Relaxed surfaces of Hf9Ge4Ga (I4/mcm)

Miller indices refer to the conventional cell with roughly a = 6.9 Å, c = 22.9 Å. A slab's termination, or an adsorbate's site, needn't be the most stable one. Unless it was free, the lattice is the bulk crystal's, which may come from another functional.

A (001) slab (2 Ga, 8 Ge and 18 Hf atoms), relaxed in r2SCAN with the first 6 atoms held:
28
Lattice="6.8593 0 0 0 6.8593 0 0 0 24.9695" pbc="T T F"
Ge 0 0 11.474
Ge 3.43 3.43 11.474
Hf 4.532 1.102 12.541
Hf 1.102 2.327 12.541
Hf 5.757 4.532 12.541
Hf 2.327 5.757 12.541
Hf 4.476 1.046 7.627
Hf 1.046 2.384 7.627
Hf 5.813 4.476 7.627
Hf 2.384 5.813 7.627
Ga 0 0 8.519
Ga 3.43 3.43 8.519
Hf 2.365 1.065 9.938
Hf 5.794 2.365 9.938
Hf 1.065 4.494 9.938
Hf 4.494 5.794 9.938
Hf 0 0 14.442
Hf 3.43 3.43 14.442
Ge 2.513 0.916 14.463
Ge 5.943 2.513 14.463
Ge 0.916 4.346 14.463
Ge 4.346 5.943 14.463
Hf 4.634 1.205 16.375
Hf 1.205 2.225 16.375
Hf 5.655 4.634 16.375
Hf 2.225 5.655 16.375
Ge 0 0 17.357
Ge 3.43 3.43 17.357

A (103) slab (8 Ga, 32 Ge and 72 Hf atoms), relaxed in r2SCAN:
112
Lattice="6.8593 0 0 0 30.7559 0 0 0 25.3253" pbc="T T F"
Ga 6.827 8.576 7.68
Ge 4.404 0.628 7.943
Hf 2.383 7.095 7.898
Hf 2.301 10.182 7.916
Ge 0.9 15.965 7.869
Hf 2.253 18.277 8.346
Ge 3.398 4.572 8.424
Ge 0.036 19.825 8.379
Hf 5.629 2.949 8.521
Hf 1.264 13.043 8.506
Hf 0.042 -0.002 8.639
Hf 3.373 15.307 8.551
Hf 4.781 28.497 8.571
Hf 2.227 21.48 8.727
Hf 5.696 6.242 8.804
Hf 4.429 12.231 9.231
Ge 5.896 14.651 9.211
Hf 5.774 17.499 9.172
Hf 2.414 2.168 9.32
Ge 2.584 30.137 9.295
Hf 4.403 8.908 9.386
Ge 6.828 10.716 9.423
Hf 1.178 24.329 9.442
Ge 3.453 26.122 9.373
Hf 1.229 27.781 9.355
Ga 6.743 21.866 10.03
Hf 1.018 4.857 10.128
Hf 4.442 20.171 10.064
Hf 4.465 23.532 10.336
Ga 3.392 6.423 10.355
Hf 1.039 8.06 10.355
Ge 2.519 13.744 10.659
Ge 3.411 17.553 10.714
Ge 6.05 29.183 10.7
Ge 0.038 2.2 10.832
Hf 1.051 16.049 10.772
Hf 4.547 0.721 10.867
Hf 5.839 26.306 10.922
Hf 2.282 10.899 10.985
Hf 1.084 19.319 10.989
Hf 4.49 3.933 11.124
Hf 6.825 13.055 11.277
Hf 3.504 28.453 11.297
Hf 4.557 15.238 11.652
Hf 2.344 22.16 11.738
Hf 1.215 30.635 11.748
Hf 5.772 6.756 11.923
Hf 5.729 10.063 11.902
Hf 2.368 25.455 11.877
Ge 4.332 12.42 12.048
Ge 0.024 23.96 12.006
Ge 3.388 8.568 12.105
Ge 1.007 27.827 12.1
Hf 5.746 17.986 12.435
Hf 2.328 2.573 12.617
Ga 3.42 19.636 12.626
Ga 6.85 4.236 12.699
Hf 5.757 21.299 12.708
Hf 2.317 5.886 12.891
Ge 6.818 15.304 13.221
Ge 4.436 26.8 13.226
Ge 0.903 11.452 13.278
Ge 3.453 30.667 13.319
Hf 2.299 13.809 13.423
Hf 2.342 17.116 13.402
Hf 5.798 29.173 13.449
Hf 5.774 1.712 13.587
Hf 4.644 23.992 13.577
Hf 1.127 8.633 13.673
Hf 3.395 10.817 14.048
Hf 0.074 26.174 14.028
Hf 1.061 19.939 14.201
Hf 4.513 4.553 14.337
Hf 5.711 12.973 14.34
Hf 2.41 28.321 14.404
Ge 3.467 21.671 14.493
Hf 1.117 23.15 14.458
Ge 6.84 6.319 14.611
Hf 4.481 7.823 14.554
Ge 2.62 25.445 14.625
Ge 5.949 10.127 14.667
Hf 1.036 0.34 14.99
Hf 4.468 15.812 14.97
Ga 6.821 17.449 14.97
Hf 4.448 19.015 15.197
Ga 3.313 2.006 15.295
Hf 1.013 3.701 15.262
Ge 3.398 13.156 15.902
Hf 0.974 14.964 15.939
Hf 4.608 30.298 15.883
Hf 5.844 21.704 16.005
Ge 6.014 24.49 16.03
Hf 4.658 26.847 15.97
Ge 0.023 28.506 15.953
Ge 2.467 9.221 16.114
Hf 1 11.641 16.094
Hf 2.344 6.373 16.153
Hf 2.266 17.63 16.521
Hf 5.657 2.392 16.598
Hf 3.472 23.874 16.686
Hf 6.802 8.565 16.774
Hf 4.693 10.829 16.819
Hf 2.199 20.923 16.804
Hf 1.351 26.131 16.754
Ge 3.466 4.046 16.946
Ge 6.828 19.299 16.901
Hf 5.682 5.595 16.98
Hf 5.731 13.69 17.409
Hf 5.813 16.777 17.428
Ge 0.974 23.243 17.382
Ge 4.329 7.907 17.456
Ga 3.398 15.296 17.645

A (116) slab (8 Ga, 32 Ge and 72 Hf atoms), relaxed in r2SCAN with the first 41 atoms held:
112
Lattice="9.7005 0 0 0 18.5025 0 0 0 27.8908" pbc="T T F"
Ga 0 6.775 11.918
Ga 4.85 6.775 11.918
Ge 5.951 16.026 11.918
Ge 8.599 16.026 11.918
Hf 7.275 8.297 12.321
Hf 0.948 4.091 12.427
Hf 3.902 4.091 12.427
Hf 2.425 12.245 12.433
Hf 7.275 18.445 12.473
Ge 2.425 14.985 12.736
Ge 0 1.283 12.777
Ge 4.85 1.283 12.777
Hf 7.275 2.93 13.339
Hf 5.716 11.019 13.396
Hf 8.834 11.019 13.396
Hf 0 14.119 13.416
Hf 4.85 14.119 13.416
Hf 0.866 17.219 13.436
Hf 3.984 17.219 13.436
Hf 2.425 6.806 13.492
Ge 0 8.453 14.054
Ge 4.85 8.453 14.054
Ge 7.275 13.253 14.096
Hf 5.798 5.644 14.404
Hf 8.753 5.644 14.404
Hf 2.425 9.793 14.358
Hf 7.275 15.993 14.399
Hf 2.425 1.439 14.511
Ga 0 2.961 14.914
Ga 4.85 2.961 14.914
Ge 1.101 12.212 14.914
Ge 3.749 12.212 14.914
Hf 2.425 4.483 15.317
Hf 5.798 0.277 15.423
Hf 8.753 0.277 15.423
Hf 7.275 8.431 15.429
Hf 2.425 14.63 15.469
Ge 7.275 11.171 15.732
Ge 0 15.971 15.773
Ge 4.85 15.971 15.773
Hf 2.425 17.618 16.335
Hf 2.425 14.465 7.863
Ge 0.036 15.912 8.095
Ge 4.814 15.912 8.095
Hf 2.425 17.311 8.488
Hf 5.711 13.196 8.601
Hf 8.84 13.196 8.601
Ge 1.169 1.403 8.796
Ge 3.681 1.403 8.796
Hf 2.425 9.103 8.772
Ga 0.018 10.537 8.825
Ga 4.832 10.537 8.825
Hf 2.425 12.026 9.435
Hf 7.275 16.026 9.383
Ge 7.275 0.442 9.642
Hf 2.425 3.723 9.603
Hf 5.687 7.827 9.588
Hf 8.863 7.827 9.588
Ge 0.045 5.178 9.803
Ge 4.806 5.178 9.803
Hf 4.888 17.921 10.184
Hf 9.663 17.921 10.184
Hf 5.61 2.521 10.4
Hf 8.941 2.521 10.4
Hf 2.425 6.727 10.445
Hf 7.275 10.615 10.37
Hf 0.872 14.749 10.469
Hf 3.979 14.749 10.469
Ge 0.009 12.184 11.085
Ge 4.841 12.184 11.085
Ge 2.425 17.097 11.124
Hf 7.275 5.247 11.331
Hf 7.275 13.568 11.309
Hf 2.425 1.351 11.413
Hf 0.943 9.421 11.403
Hf 3.908 9.421 11.403
Hf 7.275 3.052 16.401
Hf 0.92 7.187 16.432
Hf 3.931 7.187 16.432
Hf 5.7 13.425 16.408
Hf 8.851 13.425 16.408
Hf 0.004 10.286 16.463
Hf 4.847 10.286 16.463
Ge 0.006 4.663 17.028
Ge 4.844 4.663 17.028
Ge 2.425 9.419 17.168
Hf 0.897 1.902 17.314
Hf 3.953 1.902 17.314
Hf 7.275 16.176 17.399
Hf 7.275 5.869 17.481
Hf 2.425 12.204 17.494
Ge 5.955 8.23 17.865
Ge 8.596 8.23 17.865
Ga 4.855 17.732 18.045
Ga 9.696 17.732 18.045
Hf 7.275 0.732 18.173
Hf 0.88 15.019 18.227
Hf 3.97 15.019 18.227
Hf 2.425 4.616 18.392
Hf 7.275 10.684 18.383
Ge 4.9 12.178 18.8
Ge 9.651 12.178 18.8
Hf 7.275 13.683 18.968
Ge 2.425 7.351 19.073
Hf 5.843 3.33 19.188
Hf 8.708 3.33 19.188
Hf 0.645 9.527 19.311
Hf 4.206 9.527 19.311
Hf 4.873 6.341 19.507
Hf 9.677 6.341 19.507
Hf 7.275 7.974 20.239
Ge 7.275 5.312 20.373

A (114) slab (6 Ga, 24 Ge and 54 Hf atoms), relaxed in r2SCAN with the first 31 atoms held:
84
Lattice="9.7005 0 0 4.8502 14.9906 0 0 0 25.8976" pbc="T T F"
Ge 7.275 11.139 11.002
Hf 0.948 1.829 11.198
Hf 3.902 1.829 11.198
Hf 2.425 4.702 11.699
Ge 4.85 6.428 11.92
Ge 9.7 6.428 11.92
Hf 12.126 7.802 11.951
Ge 3.749 10.283 12.011
Ge 10.802 10.283 12.011
Hf 12.126 12.763 12.072
Ge 4.85 14.138 12.102
Ge 9.7 14.138 12.102
Hf 7.275 0.873 12.324
Hf 5.798 3.746 12.825
Hf 8.753 3.746 12.825
Ge 7.275 9.426 13.021
Hf 7.275 6.681 13.271
Hf 5.716 11.754 13.261
Hf 8.834 11.754 13.261
Hf 7.275 14.637 13.769
Ga 4.85 1.218 13.86
Ga 9.7 1.218 13.86
Hf 4.85 8.713 13.86
Hf 9.7 8.713 13.86
Hf 2.425 2.79 13.951
Hf 12.126 10.746 14.449
Hf 3.984 5.672 14.46
Hf 10.567 5.672 14.46
Ge 12.126 8.001 14.7
Hf 10.648 13.681 14.896
Hf 13.603 13.681 14.896
Hf 5.819 4.921 7.775
Hf 8.731 4.921 7.775
Hf 7.275 7.733 8.204
Ge 6.022 13.47 8.171
Ge 8.528 13.47 8.171
Ge 4.924 9.41 8.251
Ge 9.627 9.41 8.251
Ge 4.799 2.371 8.418
Ge 9.752 2.371 8.418
Hf 7.275 10.867 8.375
Hf 2.425 0.927 8.515
Hf 2.425 4.059 8.706
Hf 3.986 6.825 9.199
Hf 10.564 6.825 9.199
Ge 12.126 12.684 9.184
Hf 12.126 9.798 9.482
Hf 10.456 14.878 9.516
Hf 13.796 14.878 9.516
Hf 7.275 2.719 9.899
Hf 4.82 11.807 9.939
Hf 9.731 11.807 9.939
Ga 4.828 4.28 10.224
Ga 9.723 4.28 10.224
Hf 7.275 5.809 10.354
Hf 7.275 13.91 10.749
Hf 5.73 8.774 10.812
Hf 8.821 8.774 10.812
Hf 7.275 1.645 15.285
Ge 4.85 3.325 15.59
Ge 9.7 3.325 15.59
Ge 5.93 7.058 15.726
Ge 8.621 7.058 15.726
Hf 7.275 9.528 15.677
Hf 7.275 4.637 15.793
Ge 4.892 11.055 15.827
Ge 9.659 11.055 15.827
Hf 7.275 12.821 16.07
Hf 0.933 0.675 16.415
Hf 3.917 0.675 16.415
Hf 2.425 3.555 16.936
Hf 4.051 8.619 16.853
Hf 10.5 8.619 16.853
Ge 2.425 6.34 16.987
Hf 12.126 11.776 17.288
Hf 12.126 14.723 17.482
Hf 4.862 5.479 17.683
Hf 9.688 5.479 17.683
Ga 4.81 13.351 17.663
Ga 9.74 13.351 17.663
Hf 5.825 2.462 17.975
Hf 8.726 2.462 17.975
Hf 7.275 7.212 18.081
Ge 7.275 4.635 18.714
